Relaxed structures: amorphous P15Sb5Te45S35

A learned potential made each cell by melting and quenching, and DFT then relaxed it at 0 K.

A cell of the glass, with its volume free (15 P, 35 S, 5 Sb and 45 Te atoms), relaxed in r2SCAN+rVV10:
100
Lattice="14.5672 0 0 0 14.5672 0 0 0 14.5672" pbc="T T T"
Te 2.813 6.909 0.342
S 5.32 12.615 0.453
S 10.259 0.086 0.554
Te 3.265 10.76 0.727
Te 0.572 1.314 0.979
P 4.193 14.218 1.037
Te 8.947 7.357 1.102
S 10.975 11.364 1.535
Te 0.071 13.212 1.6
Te 13.494 4.971 1.731
Te 0.702 9.792 1.795
Te 9.842 4.878 1.938
S 7.394 1.665 2.021
P 10.106 13.173 2.084
Te 12.866 2.336 2.39
S 6.322 4.941 2.395
S 8.14 12.779 2.44
Te 4.897 8.752 2.723
Te 1.481 5.139 2.795
Te 2.573 12.812 2.755
S 12.225 8.862 2.994
P 6.519 3.097 3.145
S 4.439 2.685 3.391
P 11.989 10.962 3.424
S 10.919 14.075 3.661
Sb 8.033 0.112 4.216
Te 11.319 5.369 4.246
S 5.457 14.026 4.166
S 2.353 0.546 4.337
Te 6.06 10.659 4.284
P 4.296 1.055 4.671
Te 6.716 6.88 4.72
P 11.174 8.529 4.88
S 10.483 10.588 4.875
S 7.421 2.943 4.96
Te 0.506 5.862 5.316
Te 13.105 2.043 5.57
Te 2.252 9.25 5.639
Te 4.093 5.409 6.033
Te 3.887 11.434 5.984
Te 13.688 13.924 5.952
Te 9.005 5.422 6.051
S 12.856 8.513 6.18
S 7.876 12.734 6.253
Te 1.819 3.751 6.474
S 4.459 1.529 6.675
Te 6.824 8.803 6.793
Te 1.651 13.792 7.072
S 9.732 0.813 7.182
Sb 5.851 3.637 7.284
Te 12.35 6.427 7.575
Te 9.721 7.589 7.669
P 9.048 13.564 7.669
P 10.764 12.179 8.078
Te 1.403 8.759 8.227
Te 12.575 1.647 8.375
Te 14.01 10.634 8.631
Te 6.777 6.991 8.942
S 9.644 10.645 9.031
S 7.099 0.959 9.12
Te 0.57 2.249 9.33
S 4.283 3.551 9.315
Te 11.125 3.975 9.314
S 4.396 7.629 9.533
S 6.508 12.209 9.631
Te 1.05 12.681 9.564
P 8.014 13.656 9.717
S 11.598 13.049 9.788
S 4.051 0.167 10.486
S 7.416 4.018 10.586
P 5.839 1.142 10.765
P 5.487 3.329 11.011
Te 1.838 5.59 11.002
Te 13.082 4.837 11.121
P 4.125 6.56 11.276
Sb 10.753 11.023 11.279
S 12.011 8.229 11.358
Te 14.447 0.675 11.468
Te 10.192 1.06 11.622
Sb 5.225 12.813 11.751
S 9.819 5.92 11.931
S 8.792 9.122 11.873
Te 1.478 9.419 12.023
P 10.298 7.89 12.316
S 6.65 0.249 12.418
Sb 7.459 5.588 12.597
Te 2.385 3.421 12.677
P 3.697 8.152 12.765
S 5.23 9.366 12.86
S 9.131 12.278 12.924
Te 13.428 2.922 13.026
Te 2.11 12.293 13.05
S 12.403 12.918 13.158
P 10.583 13.682 13.256
Te 10.22 3.007 13.489
Te 14.15 8.91 13.924
S 2.851 0.018 14.042
S 7.872 3.65 14.042
Te 4.221 4.605 14.382
S 10.849 8.057 14.368

A cell of the glass, with its volume free (15 P, 35 S, 5 Sb and 45 Te atoms), relaxed in r2SCAN+rVV10:
100
Lattice="14.5205 0 0 0 14.5205 0 0 0 14.5205" pbc="T T T"
Te 9.508 9.221 0.139
S 0.408 0.389 0.529
S 7.484 1.653 0.549
S 4.057 1.506 1.006
S 3.101 12.925 0.969
S 8.708 13.075 0.973
S 12.919 3.781 1.117
P 12.936 0.028 1.174
Te 11.274 7.408 1.309
P 4.923 14.1 1.273
S 12.334 12.679 1.512
Te 8.923 4.396 1.579
Te 13.308 9.264 1.567
P 9.256 1.948 1.718
Te 0.546 7.146 1.656
Te 5.877 10.751 2.015
P 1.667 14.011 2.056
S 1.597 4.364 2.269
P 14.191 3.919 2.602
Te 3.555 7.226 2.637
P 2.923 1.261 2.787
Te 5.887 4.062 2.874
P 12.391 1.379 2.95
Te 6.289 6.716 3.448
Te 3.541 9.872 3.391
S 14.261 2.027 3.622
Te 8.952 9.056 3.657
S 4.268 0.203 3.968
S 13.332 5.235 4.007
Te 8.321 1.525 4.166
Te 14.331 11.39 4.366
Te 11.122 10.521 4.493
Te 6.318 12.267 4.5
Te 9.646 13.469 4.513
Te 3.854 3.814 4.849
Te 9.572 5.691 4.822
Te 2.21 12.807 4.919
Te 12.304 14.372 4.936
Te 0.731 8.856 4.962
Te 0.791 5.328 5.506
Te 10.138 3.086 5.729
Te 7.21 9.924 5.707
Te 12.103 8.469 6.294
Te 6.219 6.694 6.552
Te 5.798 3.955 6.802
S 2.109 1.691 7.05
Te 9.847 7.245 7.172
Te 3.566 7.581 7.316
S 5.344 0.679 7.442
Te 2.507 11.855 7.536
S 11.189 13.053 7.683
Te 14.157 6.306 7.813
Te 0.861 8.933 7.793
Sb 8.65 12.587 7.789
Te 4.633 10.106 7.941
S 13.325 3.043 8.055
S 14.433 13.822 8.12
S 8.512 0.427 8.625
P 1.153 0.794 8.576
Te 10.791 3.765 8.946
Sb 3.971 2.099 9.03
P 6.517 0.108 9.057
S 6.306 12.635 9.323
P 14.479 2.412 9.595
Te 8.142 4.8 9.606
P 11.286 12.307 9.579
S 1.515 3.927 9.689
S 12.9 11.038 9.716
S 9.484 11.37 9.844
S 2.557 0.235 9.969
Te 6.952 8.807 10.244
S 5.943 1.232 10.632
Te 11.992 5.392 10.844
Te 9.538 7.562 10.791
S 1.667 11.057 10.806
Sb 14.241 12.853 10.881
S 11.618 13.795 10.937
S 3.306 7.217 11.127
S 13.775 1.904 11.321
P 4.029 5.315 11.305
P 2.204 4.076 11.724
Te 8.378 3.442 11.983
S 0.037 8.392 12.141
Te 10.89 9.465 12.305
Te 6.487 10.485 12.306
S 2.953 2.451 12.508
P 0.849 10.276 12.509
S 8.731 14.261 12.462
S 0.762 5.027 12.793
S 13.942 11.598 13.148
Te 10.463 4.726 13.247
Sb 1.954 7.301 13.349
Sb 10.679 13.036 13.693
S 5.717 13.858 13.704
Te 4.714 4.817 13.765
Te 6.822 6.606 13.931
S 2.224 9.988 13.934
S 11.838 0.737 14.076
Te 5.189 8.835 14.181
P 7.687 14.249 14.196

A cell of the glass, with its volume free (15 P, 35 S, 5 Sb and 45 Te atoms), relaxed in r2SCAN+rVV10:
100
Lattice="14.4405 0 0 0 14.4405 0 0 0 14.4405" pbc="T T T"
S 7.703 0.038 0.111
S 5.369 1.957 0.197
Te 10.494 7.462 0.362
S 2.787 10.732 0.385
Te 8.719 5.279 0.557
P 1.048 9.686 0.611
Sb 2.769 5.425 0.732
S 14.199 0.984 1.21
P 4.884 13.436 1.232
S 13.96 10.95 1.381
Te 10.068 11.682 1.358
Te 6.209 7.566 1.452
P 6.366 0.651 1.678
Te 11.037 1.845 1.743
S 1.32 8.061 1.659
S 5.586 11.657 1.81
S 3.06 14.044 1.805
Te 5.225 5.063 2.258
Te 12.893 5.751 2.561
Te 11.66 8.367 2.72
Te 2.459 3.004 2.828
Te 13.959 2.668 2.897
Te 7.911 12.772 2.941
Te 8.706 2.497 2.989
P 14.231 11.178 3.536
Te 7.738 8.298 3.648
S 13.152 12.811 3.729
S 1.805 11.449 3.843
Te 2.514 5.456 4.156
Te 9.693 0.084 4.36
S 13.704 9.536 4.583
Te 9.795 5.696 4.803
S 4.633 10.001 4.788
Te 14.214 5.533 4.967
Sb 2.16 9.267 5.038
S 5.675 1.55 5.134
Te 10.661 11.649 5.485
Te 5.729 7.916 5.562
Te 11.387 3.45 5.777
S 3.636 13.321 5.805
Te 7.347 4.857 5.92
P 5.331 14.416 6.194
S 13.825 1.425 6.313
S 6.785 12.969 6.401
Te 8.596 10.124 6.504
P 3.069 3.033 6.835
Sb 4.795 11.503 7.142
Te 10.45 7.74 7.231
S 1.844 10.547 7.203
Te 9.582 2.102 7.334
S 4.511 4.417 7.336
S 3.25 7.562 7.381
Te 12.276 12.886 7.439
S 1.314 3.902 7.785
P 0.159 2.147 7.949
Te 12.048 5.509 8.208
P 5.082 0.366 8.41
S 1.563 0.546 8.538
Te 7.827 5.818 8.476
P 2.493 9.019 8.544
P 3.274 1.682 8.622
Te 13.131 10.885 8.987
S 6.615 1.343 9.173
S 4.491 13.106 9.298
S 13.32 2.516 9.451
Te 7.687 11 9.505
Te 9.771 3.762 9.641
Te 0.343 7.975 9.599
Te 10.055 13.811 9.727
Sb 5.467 4.102 9.752
Te 10.616 8.856 9.947
S 3.613 9.865 9.96
Te 6.277 8.799 10.271
S 3.393 2.578 10.411
S 3.984 6.061 10.51
Te 12.275 6.449 10.886
Te -0.001 4.43 11.112
Te 8.646 7.357 11.303
Te 10.051 1.496 11.543
Te 11.321 11.927 11.485
P 1.376 7.956 11.939
Te 14.116 0.288 12.113
S 0.793 11.375 12.102
Te 7.858 12.248 12.123
S 6.386 4.879 12.412
P 4.492 5.532 12.439
S 5.492 11.736 12.63
S 3.064 14.038 12.665
S 0.428 6.363 12.907
P 0.151 9.627 12.907
S 12.616 9.41 12.994
P 6.317 0.87 13.109
S 3.264 4.017 13.148
P 4.898 13.55 13.388
Te 14.217 2.6 13.57
S 4.095 7.137 13.643
Te 11.974 13.581 13.623
Te 8.961 9.923 13.993
Te 10.881 3.78 14.059
Sb 1.478 12.886 14.289

A cell of the glass, with its volume free (15 P, 35 S, 5 Sb and 45 Te atoms), relaxed in r2SCAN+rVV10:
100
Lattice="14.4207 0 0 0 14.4207 0 0 0 14.4207" pbc="T T T"
S 8.516 14.367 0.121
Te 13.901 0.924 0.161
Te 10.359 5.659 0.58
Te 6.38 4.449 0.656
Sb 1.214 13.054 0.793
P 4.759 12.628 0.985
S 10.053 11.201 1.058
S 13.73 11.264 1.265
Sb 10.726 13.601 1.346
Te 2.847 4.557 1.439
S 3.464 11.118 1.397
S 2.945 0.754 1.493
Te 11.819 8.171 1.686
Te 7.234 6.911 1.806
Te 0.091 7.491 1.847
S 6.663 11.968 1.803
P 7.581 13.85 1.847
S 6.125 0.849 2.302
Te 0.484 3.456 2.501
P 4.351 14.09 2.644
S 12.082 2.326 3.09
P 13.693 11.922 3.188
S 0.73 13.409 3.218
Te 3.935 8.111 3.347
S 8.985 13.808 3.283
S 8.998 3.701 3.418
P 11.256 4.089 3.421
Te 4.32 5.399 3.61
S 11.925 12.573 3.869
Te 14.375 5.747 3.962
Te 8.578 9.032 4.331
Te 11.043 7.846 4.366
S 14.232 10.367 4.442
Te 3.346 1.935 5.222
P 9.163 3.861 5.45
S 6.806 1.733 5.731
S 11.077 4.437 5.746
Te 2.438 8.279 5.71
Te 6.406 13.169 5.769
Te 2.858 11.174 5.86
S 7.744 5.292 6.038
Te 8.762 11.186 6.082
P 8.802 1.786 6.153
Te 5.659 10.528 6.274
Sb 12.587 10.853 6.293
P 14.277 1.302 6.421
S 0.086 3.474 6.446
S 12.181 1.328 6.59
Te 3.688 13.964 6.628
S 4.131 7.398 7.149
Te 4.816 3.343 7.151
S 13.708 12.899 7.237
P 11.829 13.871 7.54
S 13.358 6.258 7.559
S 7.635 7.863 7.74
S 14.147 9.436 7.708
S 10.868 8.506 7.872
Te 2.868 5.31 8.032
P 8.45 5.93 8.003
S 9.079 2.211 8.249
P 1.005 3.333 8.339
P 12.765 8 8.354
S 0.656 1.24 8.467
S 8.448 13.366 8.794
P 7.589 0.859 8.981
S 6.988 4.983 9.245
Te 5.733 11.681 9.351
S 11.984 0.176 9.52
Te 11.824 4.411 9.469
Te 4.099 1.377 9.598
S 11.369 11.398 9.69
P 14.292 4.608 9.764
Te 1.937 12.077 9.913
Te 3.705 9.904 9.957
Te 6.999 8.656 10.079
S 12.793 8.034 10.417
Sb 10.533 9.26 10.554
Sb 10.161 13.302 10.689
S 7.803 1.299 11.023
Te 7.725 6.128 11.288
Te 3.958 6.376 11.288
Te 5.686 2.757 11.355
Te 1.253 7.096 11.392
Te 11.33 2.987 11.828
Te 0.882 3.512 11.777
Te 0.062 11.144 11.792
Te 0.116 0.795 11.91
Te 5.789 12.653 12.048
Te 3.256 13.998 12.016
S 8.913 11.128 12.3
S 11.738 9.615 12.995
Te 1.593 9.311 13.133
Te 6.147 9.511 13.072
S 11.662 12.933 13.236
Te 12.616 4.759 13.499
P 10.579 11.221 13.477
Te 8.588 3.745 13.579
Te 4.351 1.743 13.718
Te 4.438 7.46 13.783
Te 8.551 7.95 14.061

A cell of the glass, with its volume free (15 P, 35 S, 5 Sb and 45 Te atoms), relaxed in r2SCAN+rVV10:
100
Lattice="14.5141 0 0 0 14.5141 0 0 0 14.5141" pbc="T T T"
P 3.346 12.131 0.019
Te 9.457 4.145 0.22
S 0.282 5.726 0.182
S 4.226 7.899 0.222
S 10.48 11.094 0.236
Te 13.58 1.71 0.324
P 13.469 7.364 0.532
S 4.496 13.671 0.527
Te 11.109 0.125 0.828
S 11.674 6.813 1.208
S 2.793 10.844 1.519
P 7.846 6.775 1.61
S 0.945 14.056 1.674
S 5.996 5.732 1.757
S 14.467 8.627 1.836
Te 8.962 12.727 1.869
Te 3.17 3.677 1.984
Te 10.087 2.349 2.172
Te 6.924 9.126 2.211
Te 0.447 4.665 2.378
Te 6.441 3.459 2.567
Te 7.352 0.211 3.275
Te 2.891 7.832 3.354
S 12.193 12.142 3.455
Sb 12.914 0.137 3.683
Te 3.404 13.268 3.721
Te 12.322 7.027 3.898
Te 5.962 12.504 4.158
Te 5.314 8.714 4.445
Te 10.461 5.131 4.516
S 3.045 2.234 4.587
S 13.167 2.853 4.634
S 10.738 0.553 4.848
S 9.684 10.497 4.991
Te 2.094 11.055 5.049
P 11.266 11.753 5.218
Te 6.071 4.454 5.258
Te 2.197 6.136 5.433
Te 8.567 6.971 5.387
P 0.123 8.095 5.601
S 14.288 13.945 5.705
P 4.164 2.834 6.121
P 10.339 13.582 6.218
Te 8.335 3.147 6.37
S 12.976 7.201 6.478
S 12.554 10.84 6.515
P 12.992 2.662 6.637
S 5.23 1.135 6.809
S 0.924 9.398 6.93
P 13.382 0.459 7.218
Sb 10.662 9.306 7.221
Te 2.729 12.653 7.22
S 0.153 3.581 7.396
Te 3.472 7.784 7.402
Te 5.327 11.903 7.607
S 11.361 3.106 7.656
S 3.38 3.776 7.658
Te 8.77 5.548 7.94
S 11.62 14.018 7.868
P 6.87 8.292 8.032
Te 5.604 6.046 8.158
S 9.538 11.27 8.536
S 0.018 0.399 8.823
P 5.693 1.897 8.789
S 8.477 7.953 9.268
Te 7.777 0.459 9.393
Te 5.187 9.716 9.355
S 4.065 0.826 9.627
Te 0.721 7.005 9.608
Te 14.167 11.604 9.561
Sb 13.843 3.221 9.802
S 11.752 9.164 9.765
P 10.541 10.694 10.228
Te 12.799 5.882 10.358
S 1.811 3.466 10.465
Te 1.113 9.469 10.75
Te 9.36 4.345 10.832
Te 1.793 12.797 10.857
Te 6.544 13.057 10.961
Te 10.849 2.111 11.407
Te 11.834 12.466 11.479
S 5.088 7.41 11.725
S 9.116 10.249 11.734
Te 6.704 3.974 11.803
Te 4.443 0.413 11.975
Te 0.165 0.019 12.572
Te 2.055 2.615 12.674
Te 12.727 3.598 12.909
S 3.869 11.103 12.927
P 3.464 7.047 12.959
P 9.727 11.846 13.038
S 13.495 8.253 13.247
Sb 6.16 8.919 13.6
Te 7.508 2.368 13.83
Te 3.923 4.468 13.844
Te 7.52 12.96 13.795
S 7.997 7.228 14.073
S 14.291 11.523 14.184
Sb 1.179 9.483 14.269
P 1.13 13.07 14.472
